Relaxed structures from a DFT study of N on C's site in B4C (Cm)

They can include metastable forms and reference structures, such as a clean host or a free molecule. Learned potentials proposed many of the starting structures, and made any amorphous part.

A periodic cell (B96C23N, atomic moments summing to 0.6 μB), relaxed in r2SCAN:
120
Lattice="-4.8622 0 8.8409 -8.7521 -5.594 -0.0004 8.7521 -5.594 0.0004" pbc="T T T"
B -4.378 -8.387 0.007
B 0.008 -5.594 0.002
B 8.737 -5.595 0.001
B -4.378 -2.8 0.006
B 0.86 -9.756 0.524
B 0.878 -7.03 0.525
B 5.247 -6.953 0.53
B -3.499 -6.949 0.531
B -3.495 -4.236 0.531
B 0.876 -4.157 0.527
B 5.251 -4.232 0.529
B 0.863 -1.431 0.523
B -1.994 -9.288 1.343
B -1.991 -7.488 1.345
B 2.385 -6.497 1.349
B 2.385 -4.694 1.348
B -1.986 -3.695 1.346
B -1.995 -1.897 1.337
B -0.581 -10.282 1.431
B 3.808 -7.487 1.435
B -6.375 -6.497 1.361
B -0.567 -6.5 1.433
B -6.369 -4.695 1.364
B -0.567 -4.684 1.432
B 3.809 -3.702 1.437
B -0.583 -0.902 1.431
B -4.945 -7.469 1.452
B -4.941 -3.719 1.457
B 0.946 -9.761 2.278
B 0.946 -7.015 2.273
B 5.321 -6.969 2.275
B -3.422 -6.946 2.283
B -3.413 -4.238 2.282
B 0.946 -4.172 2.275
B 5.323 -4.216 2.275
B 0.944 -1.426 2.278
B -2.552 -8.382 2.793
B -6.964 -5.595 2.816
B 1.821 -5.593 2.794
B -2.549 -2.801 2.791
B -4.341 -8.388 2.904
B -8.749 -5.595 2.913
B 0.023 -5.595 2.908
B -4.338 -2.799 2.902
C 1.071 -8.39 3.098
C -3.299 -5.592 3.133
C 5.452 -5.593 3.1
C 1.072 -2.798 3.099
B -4.759 -5.577 3.196
B -0.272 -8.385 3.582
B 4.108 -5.594 3.571
B -0.27 -2.802 3.583
C -1.608 -8.387 4.087
N -5.958 -5.598 4.055
C 2.771 -5.593 4.084
C -1.607 -2.798 4.088
B -6.804 -8.379 4.412
C -5.067 -8.367 4.386
C -9.466 -5.592 4.396
B -2.445 -5.596 4.431
C -0.699 -5.592 4.401
B 6.311 -5.594 4.428
B -6.805 -2.81 4.411
C -5.067 -2.818 4.385
B -1.566 -9.749 4.949
B -1.554 -7.025 4.949
B 2.819 -6.963 4.942
B -5.924 -6.931 4.93
B -5.919 -4.256 4.926
B 2.823 -4.224 4.941
B -1.563 -1.438 4.948
B -1.557 -4.162 4.95
B -4.426 -9.278 5.762
B -7.376 -7.463 5.839
B -4.421 -7.471 5.758
B 1.377 -7.494 5.845
B -8.808 -6.491 5.762
B -0.043 -6.496 5.768
B -8.808 -4.699 5.759
B -0.043 -4.693 5.767
B -7.374 -3.726 5.837
B -4.42 -3.718 5.76
B 1.378 -3.693 5.847
B -4.427 -1.911 5.761
B -3.006 -10.276 5.859
B -2.996 -6.498 5.859
B -2.996 -4.691 5.857
B -3.005 -0.91 5.861
B -1.486 -9.763 6.698
B -5.862 -6.952 6.687
B -1.479 -7.016 6.698
B 2.888 -6.975 6.689
B -5.86 -4.235 6.686
B -1.482 -4.171 6.699
B 2.891 -4.212 6.688
B -1.484 -1.423 6.697
B -4.988 -8.38 7.205
B -9.36 -5.592 7.212
B -0.599 -5.593 7.216
B -4.988 -2.806 7.206
B -6.786 -8.383 7.316
B -11.152 -5.594 7.336
B -2.399 -5.595 7.33
B -6.785 -2.807 7.316
C -1.355 -8.392 7.525
C -5.731 -5.593 7.525
C 3.015 -5.592 7.507
C -1.356 -2.795 7.526
B -2.7 -8.388 7.997
B -7.074 -5.592 8.006
B 1.689 -5.597 8.046
B -2.701 -2.8 7.996
C -4.041 -8.388 8.501
C -8.414 -5.591 8.502
C 0.335 -5.593 8.514
C -4.04 -2.797 8.501
C -7.51 -8.378 8.813
C -11.866 -5.59 8.835
C -3.123 -5.592 8.819
C -7.511 -2.805 8.812

A periodic cell (B96C23N, charge +1), relaxed in r2SCAN:
120
Lattice="-4.8622 0 8.8409 -8.7521 -5.594 -0.0004 8.7521 -5.594 0.0004" pbc="T T T"
B -4.378 -8.385 0
B 8.748 -5.595 0.001
B -4.379 -2.805 0.001
B 0.869 -9.75 0.524
B 0.877 -7.031 0.521
B 5.244 -6.959 0.529
B -3.501 -6.944 0.52
B -3.5 -4.243 0.52
B 0.875 -4.155 0.522
B 5.247 -4.228 0.527
B 0.871 -1.437 0.524
B -1.994 -9.287 1.347
B -1.985 -7.486 1.345
B -6.377 -6.492 1.343
B 2.385 -6.497 1.346
B -6.377 -4.698 1.342
B 2.384 -4.692 1.344
B -1.984 -3.702 1.345
B -1.994 -1.901 1.345
B -0.57 -10.277 1.435
B -4.947 -7.463 1.438
B 3.805 -7.494 1.44
B -0.563 -6.498 1.432
B -0.564 -4.686 1.43
B -4.947 -3.722 1.441
B 3.806 -3.691 1.441
B -0.571 -0.906 1.437
B 0.945 -9.762 2.275
B -3.42 -6.968 2.269
B 0.949 -7.016 2.27
B 5.32 -6.971 2.277
B -3.416 -4.218 2.268
B 0.948 -4.17 2.271
B 5.321 -4.214 2.275
B 0.945 -1.422 2.274
B -2.548 -8.387 2.797
B -6.932 -5.592 2.786
B 1.824 -5.592 2.79
B -2.548 -2.797 2.797
B -4.351 -8.382 2.918
B -8.728 -5.593 2.91
B 0.029 -5.593 2.897
B -4.351 -2.805 2.919
C 1.08 -8.389 3.096
N -3.318 -5.591 3.101
C 5.447 -5.592 3.099
C 1.08 -2.796 3.095
B -0.262 -8.397 3.571
B -4.635 -5.586 3.553
B 4.105 -5.592 3.584
B -0.261 -2.788 3.572
C -1.602 -8.392 4.08
C -5.959 -5.592 4.071
C 2.765 -5.592 4.083
C -1.601 -2.792 4.08
C -5.078 -8.391 4.4
B 1.942 -8.391 4.419
C -9.455 -5.592 4.396
B -2.429 -5.593 4.418
C -0.707 -5.592 4.378
B 6.317 -5.594 4.421
C -5.079 -2.794 4.4
B 1.942 -2.797 4.418
B -1.562 -9.752 4.947
B -5.93 -6.959 4.945
B -1.562 -7.038 4.936
B 2.813 -6.951 4.948
B -5.931 -4.227 4.945
B 2.815 -4.235 4.946
B -1.563 -4.147 4.938
B -1.56 -1.434 4.946
B -4.429 -9.296 5.769
B -7.38 -7.476 5.848
B -4.431 -7.498 5.763
B 1.369 -7.483 5.849
B -8.805 -6.494 5.765
B -3.014 -6.502 5.837
B -0.057 -6.495 5.758
B -8.805 -4.695 5.764
B -3.014 -4.681 5.835
B -0.056 -4.694 5.757
B -4.432 -3.692 5.764
B -4.429 -1.894 5.767
B -3.004 -10.278 5.853
B -7.381 -3.706 5.852
B 1.369 -3.699 5.851
B -3.004 -0.905 5.856
B -1.489 -9.763 6.695
B -5.863 -6.966 6.694
B -1.494 -7.017 6.686
B 2.884 -6.966 6.697
B -5.863 -4.219 6.692
B -1.494 -4.168 6.689
B 2.884 -4.219 6.694
B -1.489 -1.421 6.694
B -4.99 -8.391 7.213
B -9.366 -5.592 7.21
B -0.62 -5.593 7.206
B -4.989 -2.794 7.213
B -6.785 -8.386 7.324
B -11.161 -5.593 7.326
B -2.417 -5.593 7.314
B -6.785 -2.801 7.325
C -1.36 -8.388 7.52
C -5.727 -5.592 7.515
C 3.012 -5.591 7.523
C -1.36 -2.796 7.52
B -2.704 -8.396 7.995
B -7.073 -5.593 7.976
B 1.668 -5.594 7.995
B -2.704 -2.788 7.995
C -4.042 -8.39 8.502
C -8.41 -5.593 8.497
C 0.327 -5.594 8.503
C -4.041 -2.795 8.502
C -7.507 -8.381 8.818
C -11.886 -5.593 8.814
B -4.861 -5.594 8.838
C -3.131 -5.592 8.81
C -7.508 -2.805 8.819

A periodic cell (B96C23N, charge -1), relaxed in r2SCAN:
120
Lattice="-4.8622 0 8.8409 -8.7521 -5.594 -0.0004 8.7521 -5.594 0.0004" pbc="T T T"
B -0.005 -11.176 0.003
B -0.033 -5.595 0.007
B -4.367 -2.804 0.01
B 0.882 -9.751 0.53
B 0.831 -7.038 0.537
B 5.248 -6.947 0.517
B 5.245 -4.251 0.517
B 0.855 -4.161 0.526
B 0.844 -1.433 0.524
B -3.589 -6.965 0.566
B -3.481 -4.233 0.559
B -6.404 -6.526 1.321
B 2.348 -6.516 1.347
B -6.353 -4.707 1.348
B 2.355 -4.739 1.325
B -1.99 -1.859 1.337
B -0.568 -10.256 1.445
B -2.019 -9.26 1.362
B -5.053 -7.605 1.377
B 3.799 -7.466 1.429
B -2.099 -7.441 1.416
B -0.581 -4.671 1.445
B 3.774 -3.796 1.382
B -1.986 -3.663 1.355
B -0.576 -0.88 1.436
B -0.625 -6.487 1.459
B -4.923 -3.702 1.466
B -3.73 -7.086 2.31
B 0.911 -7.021 2.286
B 5.319 -6.93 2.263
B -7.785 -4.179 2.282
B 0.944 -4.174 2.271
B 5.294 -4.246 2.266
B 0.937 -1.416 2.276
B -3.381 -4.098 2.353
B -2.643 -8.381 2.808
B -6.868 -5.614 2.795
B 1.804 -5.602 2.795
B -2.525 -2.701 2.787
B -4.444 -8.508 2.876
B -8.7 -5.589 2.916
B 0.012 -5.578 2.915
B -4.352 -2.729 2.895
C 1.061 -8.398 3.112
C 5.451 -5.589 3.108
C 1.075 -2.804 3.093
B -4.368 -5.899 3.278
N -3.245 -5.056 3.401
B -0.294 -8.385 3.572
B 4.103 -5.586 3.575
B -0.261 -2.777 3.583
C -5.784 -5.633 3.979
C -1.642 -8.368 4.071
C 2.762 -5.595 4.082
C -1.593 -2.756 4.099
B -2.425 -11.173 4.423
C -5.105 -8.435 4.391
C -9.442 -5.576 4.4
C -0.695 -5.564 4.409
B -6.781 -2.817 4.411
C -5.053 -2.786 4.385
B 1.938 -2.797 4.426
B -2.409 -5.45 4.468
B -1.56 -9.729 4.948
B -1.56 -6.992 4.927
B 2.824 -6.961 4.941
B -5.902 -6.942 4.899
B -5.848 -4.287 4.874
B 2.802 -4.239 4.958
B -1.508 -4.096 5.008
B -1.543 -1.407 4.954
B -4.431 -9.292 5.768
B -7.365 -7.463 5.836
B -4.422 -7.489 5.752
B 1.385 -7.494 5.843
B -8.792 -6.477 5.772
B -3.002 -6.466 5.836
B -0.046 -6.493 5.77
B -8.791 -4.68 5.764
B -0.036 -4.679 5.788
B -7.339 -3.728 5.822
B -4.399 -3.691 5.766
B -4.416 -1.892 5.762
B -3 -10.271 5.854
B -2.975 -4.651 5.922
B 1.375 -3.693 5.872
B -2.994 -0.895 5.856
B -1.484 -9.753 6.697
B -5.858 -6.96 6.676
B -1.489 -7.007 6.685
B 2.898 -6.968 6.688
B -5.843 -4.227 6.664
B -1.47 -4.166 6.731
B 2.888 -4.213 6.702
B -1.478 -1.409 6.697
B -4.987 -8.384 7.208
B -9.359 -5.578 7.221
B -0.602 -5.596 7.22
B -4.984 -2.798 7.202
B -6.787 -8.372 7.332
B -11.158 -5.586 7.324
B -2.405 -5.592 7.344
B -6.774 -2.803 7.308
C -1.359 -8.385 7.527
C -5.754 -5.591 7.516
C 3.024 -5.591 7.518
C -1.365 -2.788 7.513
B -2.701 -8.373 8.007
B -7.095 -5.608 8.012
B 1.683 -5.608 7.984
B -2.707 -2.795 7.998
C -4.045 -8.386 8.506
C -8.432 -5.602 8.534
C 0.352 -5.602 8.492
C -4.047 -2.796 8.505
C -7.534 -8.373 8.838
C -11.889 -5.591 8.811
C -3.159 -5.61 8.822
C -7.503 -2.789 8.81
B -0.511 -2.83 8.828

A periodic cell (B96C23N, atomic moments summing to 0.6 μB), relaxed in r2SCAN:
120
Lattice="-4.8622 0 8.8409 -8.7521 -5.594 -0.0004 8.7521 -5.594 0.0004" pbc="T T T"
B -4.386 -8.378 0.016
B -4.386 -2.809 0.015
B 0.854 -9.752 0.525
B 0.879 -7.03 0.525
B 5.238 -6.959 0.537
B -3.489 -6.942 0.521
B -3.489 -4.243 0.523
B 0.878 -4.156 0.526
B 5.241 -4.227 0.536
B 0.854 -1.433 0.523
B -2 -9.289 1.344
B -1.98 -7.489 1.345
B -1.978 -3.696 1.348
B -2 -1.898 1.34
B -0.587 -10.279 1.43
B 3.806 -7.502 1.447
B -6.395 -6.487 1.353
B -0.561 -6.497 1.434
B 2.387 -6.499 1.352
B -6.392 -4.701 1.354
B -0.56 -4.684 1.432
B 2.387 -4.69 1.351
B 3.807 -3.683 1.45
B -0.588 -0.903 1.431
B -4.943 -7.428 1.468
B -4.942 -3.755 1.472
B 0.937 -9.765 2.276
B 0.949 -7.015 2.274
B 5.316 -6.976 2.283
B -3.398 -6.94 2.279
B -3.398 -4.245 2.277
B 0.949 -4.169 2.276
B 5.318 -4.209 2.282
B 0.937 -1.42 2.274
B -2.543 -8.38 2.798
B -6.964 -5.593 2.816
B 1.824 -5.592 2.795
B -2.542 -2.804 2.797
B -4.342 -8.379 2.928
B -8.748 -5.594 2.906
B 0.028 -5.593 2.903
B -4.341 -2.807 2.926
C 1.079 -8.388 3.097
B -4.721 -5.595 3.131
N -3.269 -5.591 3.102
C 5.444 -5.592 3.103
C 1.081 -2.796 3.098
B -0.258 -8.398 3.581
B 4.104 -5.595 3.589
B -0.256 -2.787 3.583
C -5.908 -5.597 4.032
C -1.599 -8.39 4.086
C 2.765 -5.593 4.089
C -1.598 -2.795 4.086
B -6.799 -8.381 4.419
C -5.069 -8.383 4.405
C -9.464 -5.592 4.397
B -2.455 -5.596 4.418
C -0.709 -5.592 4.388
B 6.311 -5.594 4.429
B -6.799 -2.808 4.417
C -5.069 -2.802 4.404
B -1.563 -7.03 4.942
B -5.911 -6.931 4.923
B -5.907 -4.257 4.919
B -1.563 -4.156 4.944
B -1.565 -9.752 4.952
B 2.814 -6.958 4.95
B 2.817 -4.23 4.95
B -1.563 -1.435 4.95
B -4.431 -9.293 5.775
B -7.369 -7.467 5.839
B -4.428 -7.493 5.763
B 1.371 -7.492 5.847
B -8.804 -6.494 5.764
B -3.014 -6.501 5.846
B -0.052 -6.495 5.765
B -8.804 -4.697 5.761
B -3.013 -4.682 5.843
B -0.051 -4.695 5.764
B -7.37 -3.719 5.838
B -4.428 -3.696 5.764
B 1.372 -3.693 5.85
B -4.431 -1.897 5.774
B -3.006 -10.277 5.861
B -3.006 -0.905 5.863
B -1.487 -9.764 6.699
B -5.86 -6.961 6.684
B -1.49 -7.015 6.693
B 2.878 -6.969 6.699
B -5.86 -4.225 6.682
B -1.491 -4.169 6.694
B 2.88 -4.217 6.697
B -1.487 -1.42 6.698
B -4.994 -8.387 7.212
B -9.362 -5.592 7.211
B -0.612 -5.591 7.213
B -4.994 -2.799 7.212
B -6.79 -8.38 7.32
B -11.158 -5.593 7.334
B -2.41 -5.592 7.319
B -6.789 -2.808 7.32
C -1.362 -8.391 7.528
C -5.719 -5.592 7.517
C 3.001 -5.591 7.518
C -1.364 -2.792 7.529
B -2.708 -8.395 7.999
B -7.067 -5.591 7.97
B -2.71 -2.788 7.998
B 1.675 -5.596 8.052
C -4.046 -8.389 8.504
C -8.401 -5.591 8.493
C 0.318 -5.594 8.52
C -4.047 -2.796 8.504
C -7.515 -8.373 8.816
C -11.883 -5.591 8.824
B -4.856 -5.594 8.84
C -3.126 -5.592 8.816
B 3.87 -5.594 8.84
C -7.514 -2.813 8.817

A periodic cell (B96C23N, atomic moments summing to 0.6 μB), relaxed in r2SCAN:
120
Lattice="-4.8622 0 8.8409 -8.7521 -5.594 -0.0004 8.7521 -5.594 0.0004" pbc="T T T"
B -4.37 -8.391 0.001
B -0.001 -5.599 0
B -4.37 -2.805 0
B 0.877 -9.754 0.524
B -3.508 -6.95 0.539
B 0.876 -7.034 0.521
B 5.255 -6.959 0.522
B -3.504 -4.244 0.536
B 0.871 -4.162 0.52
B 5.26 -4.234 0.522
B 0.882 -1.437 0.522
B -1.992 -9.286 1.35
B 2.386 -6.497 1.337
B 2.385 -4.698 1.334
B -1.993 -1.91 1.347
B -0.569 -10.282 1.432
B -4.944 -7.487 1.434
B -2.002 -7.481 1.359
B 3.808 -7.485 1.425
B -6.357 -6.5 1.352
B -0.568 -6.504 1.437
B -6.359 -4.693 1.351
B -0.57 -4.691 1.434
B -4.942 -3.706 1.436
B -2.003 -3.715 1.359
B 3.809 -3.71 1.426
B -0.568 -0.912 1.433
B 0.948 -9.766 2.276
B -3.455 -6.952 2.297
B 0.952 -7.018 2.268
B 5.321 -6.975 2.271
B -3.454 -4.245 2.294
B 0.948 -4.174 2.267
B 5.324 -4.22 2.271
B 0.951 -1.428 2.273
B -2.562 -8.385 2.794
B -6.918 -5.594 2.788
B 1.829 -5.595 2.783
B -2.563 -2.809 2.792
B -4.356 -8.391 2.892
B -8.725 -5.599 2.905
B 0.036 -5.597 2.904
B -4.356 -2.807 2.892
C 1.068 -8.393 3.096
C -3.386 -5.595 3.143
C 5.455 -5.598 3.094
C 1.067 -2.801 3.095
B -0.277 -8.388 3.57
B 4.111 -5.597 3.563
B -0.278 -2.805 3.568
B -4.582 -5.633 4.032
C -1.61 -8.394 4.084
N -6.036 -5.595 4.084
C 2.774 -5.596 4.078
C -1.611 -2.799 4.083
C -5.083 -8.39 4.376
C -9.452 -5.595 4.393
B -2.399 -5.595 4.392
C -0.68 -5.594 4.391
B -6.815 -2.809 4.412
C -5.08 -2.808 4.377
B 1.934 -2.792 4.414
B -2.433 -0.004 4.416
B -1.562 -9.754 4.944
B -1.554 -7.032 4.944
B 2.821 -6.964 4.938
B -5.971 -6.932 4.948
B -5.965 -4.259 4.946
B -1.552 -4.161 4.946
B 2.824 -4.229 4.937
B -1.559 -1.44 4.941
B -4.43 -7.443 5.725
B -4.428 -3.744 5.735
B -3.006 -10.278 5.846
B -4.426 -9.278 5.754
B -7.392 -7.482 5.849
B -8.811 -6.497 5.765
B -2.981 -6.496 5.846
B -0.036 -6.498 5.767
B -8.811 -4.7 5.764
B -2.978 -4.694 5.845
B -0.033 -4.702 5.766
B -4.426 -1.917 5.752
B -3.005 -0.916 5.846
B 1.378 -7.489 5.851
B -7.389 -3.714 5.852
B 1.378 -3.706 5.854
B -1.491 -9.768 6.695
B -5.874 -6.96 6.694
B -1.466 -7.02 6.693
B 2.896 -6.979 6.686
B -5.873 -4.234 6.694
B -1.467 -4.175 6.694
B 2.896 -4.216 6.685
B -1.49 -1.427 6.692
B -4.978 -8.383 7.197
B -9.368 -5.597 7.212
B -0.596 -5.597 7.213
B -4.979 -2.813 7.199
B -6.775 -8.386 7.326
B -11.162 -5.599 7.323
B -2.405 -5.599 7.318
B -6.778 -2.808 7.326
C -1.347 -8.396 7.518
C -5.745 -5.596 7.527
C 3.034 -5.597 7.506
C -1.348 -2.799 7.519
B -2.691 -8.389 7.99
B -7.085 -5.599 8.018
B 1.68 -5.594 7.964
B -2.691 -2.807 7.993
C -4.033 -8.391 8.494
C -8.426 -5.597 8.505
C 0.353 -5.596 8.504
C -4.032 -2.802 8.495
C -7.501 -8.384 8.82
C -11.875 -5.594 8.821
C -3.131 -5.597 8.808
C -7.501 -2.805 8.82
B -4.861 -0.003 8.839

A periodic cell (B96C23N, charge -1), relaxed in r2SCAN:
120
Lattice="-4.8622 0 8.8409 -8.7521 -5.594 -0.0004 8.7521 -5.594 0.0004" pbc="T T T"
B 4.367 -8.384 0.024
C -2.659 -2.796 0.005
B 0.004 -0.017 0.021
B 0.868 -9.751 0.519
B -3.463 -6.951 0.465
B 0.88 -7.033 0.504
B 0.872 -4.159 0.53
B 5.245 -4.238 0.532
B 0.889 -1.441 0.547
B 5.228 -6.939 0.559
B -3.52 -4.233 0.552
B -1.997 -9.306 1.347
B -4.9 -7.459 1.349
B -1.964 -7.497 1.297
B 2.379 -6.492 1.348
B -0.57 -10.29 1.438
B -6.344 -6.483 1.364
B -0.561 -6.506 1.407
B -6.372 -4.677 1.359
B -0.585 -4.684 1.427
B 2.382 -4.691 1.353
B -2.028 -3.703 1.38
B 3.806 -3.68 1.418
B -2.023 -1.886 1.387
B 3.79 -7.472 1.451
B -4.96 -3.692 1.451
B -0.567 -0.917 1.458
B -3.362 -6.93 2.183
B 0.934 -9.755 2.279
B 0.936 -7.02 2.257
B 5.263 -6.923 2.337
B -3.492 -4.242 2.323
B 0.937 -4.177 2.276
B 5.303 -4.203 2.3
B 0.958 -1.428 2.297
B -2.545 -8.37 2.755
B -4.322 -8.294 2.8
B -6.935 -5.564 2.819
B 1.808 -5.612 2.797
B -2.586 -2.793 2.811
B -8.731 -5.598 2.918
B 0.007 -5.602 2.884
B -4.376 -2.792 2.919
C 1.052 -8.387 3.105
C -3.448 -5.63 3.115
C 1.091 -2.803 3.111
C 5.347 -5.547 3.181
B -0.292 -8.382 3.585
B -0.249 -2.81 3.604
B -4.782 -6.134 3.675
B 4.052 -5.253 3.902
C -1.631 -8.395 4.081
C -4.999 -7.672 4.099
C 2.674 -5.682 4.098
N -6.058 -5.494 4.127
C -1.605 -2.807 4.08
B -6.649 -8.379 4.35
B 1.913 -8.392 4.436
C -9.459 -5.6 4.401
B -2.494 -5.618 4.4
C -0.726 -5.608 4.372
C -5.093 -2.81 4.402
B -2.436 -0.005 4.424
B -1.573 -7.03 4.941
B 2.796 -6.986 4.95
B -5.949 -4.206 4.934
B -1.579 -4.18 4.924
B -1.558 -1.449 4.945
B -1.578 -9.759 4.955
B -6.066 -6.829 4.963
B 2.823 -4.355 4.975
B -4.4 -7.541 5.674
B -0.053 -4.703 5.726
B -4.454 -9.482 5.767
B -7.385 -7.506 5.845
B -8.806 -6.512 5.77
B -0.058 -6.504 5.761
B -8.812 -4.706 5.764
B -3.014 -4.7 5.845
B -4.437 -3.716 5.764
B 1.41 -3.731 5.801
B -4.439 -1.914 5.769
B -2.987 -10.329 5.9
B 1.36 -7.502 5.873
B -3.01 -6.512 5.87
B -7.391 -3.718 5.864
B -2.993 -0.935 5.864
B -1.481 -9.775 6.706
B -5.854 -6.978 6.671
B -1.487 -7.02 6.691
B 2.859 -4.281 6.714
B -5.869 -4.238 6.695
B -1.488 -4.183 6.671
B -5.877 -1.403 6.708
B -1.482 -1.438 6.696
B -4.962 -8.443 7.128
B -9.353 -5.601 7.212
B -0.611 -5.594 7.202
B -4.995 -2.813 7.219
B -6.766 -8.414 7.294
B -11.138 -5.616 7.347
B -2.405 -5.594 7.321
B -6.796 -2.817 7.347
C -1.349 -8.393 7.526
C -5.72 -5.613 7.515
C -1.35 -2.817 7.499
C 3.007 -5.65 7.566
B -2.7 -8.393 7.973
B -7.061 -5.587 7.986
B 1.667 -5.594 8.023
B -2.69 -2.81 7.987
C -4.042 -8.397 8.468
C -8.397 -5.569 8.487
C 0.319 -5.593 8.505
C -4.027 -2.796 8.507
C -7.487 -8.401 8.781
C -11.873 -5.593 8.837
B -4.855 -5.595 8.833
C -3.125 -5.59 8.814
B -0.466 -2.802 8.805
